Relaxed structures: Fm-3m LiBr(110) on I-42d CuGaSe2(110)

2 cells of LiBr(110) on 1 of CuGaSe2(110), with [1-12] along [1-11]; the film is strained by +2.8% and +1.5% in the plane and −0.9% along its normal. The learned potential PET-MAD placed the film on the substrate, for up to three pairs of terminations. DFT then relaxed up to 6 Å on each side of the interface, with the rest of the substrate held and the rest of the film rigid, and the same atoms of each slab alone.

The interface (20 Br, 12 Cu, 12 Ga, 20 Li and 24 Se atoms), relaxed in r2SCAN+rVV10:
88
Lattice="6.7912 0 0 -2.1829 6.4309 0 0 0 56" pbc="T T F"
Se 3.39 2.473 7.384
Se -1.146 5.7 7.726
Ga 3.076 0.388 8.304
Cu 5.298 3.41 8.329
Cu 2.5 3.028 9.526
Ga 6.724 0.004 9.723
Se 0.098 2.423 9.738
Se 2.306 5.522 9.734
Se 3.437 2.401 11.669
Ga -1.067 3.226 11.694
Se -1.071 5.647 11.714
Cu 1.205 6.423 11.679
Cu 0 0 13.672
Se 0.021 2.399 13.688
Ga 2.304 3.215 13.672
Se 2.343 5.639 13.657
Se -1.07 5.615 15.635
Ga 3.396 0 15.65
Se 3.435 2.424 15.666
Cu -1.091 3.215 15.65
Ga 0 0 17.628
Se 0.039 2.424 17.613
Cu 2.304 3.215 17.628
Se 2.326 5.615 17.643
Cu 3.396 0 19.606
Se 3.417 2.399 19.591
Ga -1.091 3.215 19.606
Se -1.052 5.639 19.621
Cu 0 0 21.584
Se 0.021 2.399 21.599
Ga 2.304 3.215 21.584
Se 2.343 5.639 21.569
Se -1.07 5.615 23.547
Ga 3.396 0 23.562
Se 3.435 2.424 23.577
Cu -1.091 3.215 23.562
Ga 6.788 0.005 25.533
Se 0.046 2.432 25.519
Cu 2.308 3.222 25.534
Se 2.324 5.616 25.556
Se 3.46 2.346 27.446
Ga -1.075 3.232 27.518
Se -1.051 5.655 27.519
Cu 1.248 6.373 27.567
Cu 6.539 0.084 29.233
Ga 2.295 3.339 29.265
Se 0.026 2.463 29.521
Se 2.179 5.66 29.626
Br 3.263 2.491 31.45
Li 0.71 4.469 31.625
Br -1.361 5.838 31.61
Li 5.415 0.872 31.653
Li 1.921 0.983 33.4
Br -0.24 2.621 33.403
Li 4.31 4.254 33.379
Br 2.049 5.806 33.475
Br 3.151 2.601 35.282
Li 5.388 1.01 35.36
Li 0.898 4.205 35.361
Br -1.345 5.824 35.352
Li 1.993 0.999 37.233
Br -0.25 2.606 37.233
Li 4.297 4.214 37.233
Br 2.054 5.822 37.233
Li 5.389 0.999 39.139
Br 3.145 2.606 39.139
Li 0.902 4.214 39.139
Br -1.342 5.822 39.139
Li 1.993 0.999 41.046
Br -0.25 2.606 41.046
Li 4.297 4.214 41.046
Br 2.054 5.822 41.046
Li 5.389 0.999 42.952
Br 3.145 2.606 42.952
Li 0.902 4.214 42.952
Br -1.342 5.822 42.952
Li 1.994 1.009 44.743
Li 4.298 4.224 44.743
Br -0.249 2.603 44.83
Br 2.055 5.819 44.83
Br 3.155 2.612 46.72
Br -1.332 5.827 46.72
Li 5.402 1.016 46.958
Li 0.915 4.232 46.958
Li 1.992 1.015 48.29
Li 4.296 4.23 48.29
Br -0.243 2.622 48.669
Br 2.061 5.838 48.669

The strained slab of Fm-3m LiBr(110) alone (20 Br and 20 Li atoms), relaxed in r2SCAN+rVV10:
40
Lattice="6.7912 0 0 -2.1829 6.4309 0 0 0 30.24" pbc="T T F"
Br 3.18 2.579 6.543
Br -1.354 5.836 6.549
Li 5.352 1.035 6.928
Li 0.723 4.346 6.944
Li 2.003 1.042 8.263
Li 4.261 4.199 8.258
Br -0.236 2.613 8.5
Br 2.058 5.816 8.496
Br 3.151 2.607 10.377
Br -1.342 5.827 10.376
Li 5.388 1.01 10.472
Li 0.902 4.233 10.466
Li 1.994 1.005 12.26
Br -0.249 2.612 12.26
Li 4.298 4.22 12.26
Br 2.055 5.828 12.26
Li 5.39 1.005 14.167
Br 3.146 2.612 14.167
Li 0.903 4.22 14.167
Br -1.341 5.828 14.167
Li 1.994 1.005 16.073
Br -0.249 2.612 16.073
Li 4.298 4.22 16.073
Br 2.055 5.828 16.073
Li 5.39 1.005 17.98
Br 3.146 2.612 17.98
Li 0.903 4.22 17.98
Br -1.341 5.828 17.98
Li 1.995 1.015 19.771
Li 4.299 4.23 19.771
Br -0.248 2.609 19.858
Br 2.056 5.825 19.858
Br 3.156 2.618 21.748
Br -1.331 5.833 21.748
Li 5.403 1.022 21.985
Li 0.916 4.238 21.985
Li 1.992 1.021 23.317
Li 4.297 4.236 23.317
Br -0.242 2.628 23.697
Br 2.062 5.844 23.697
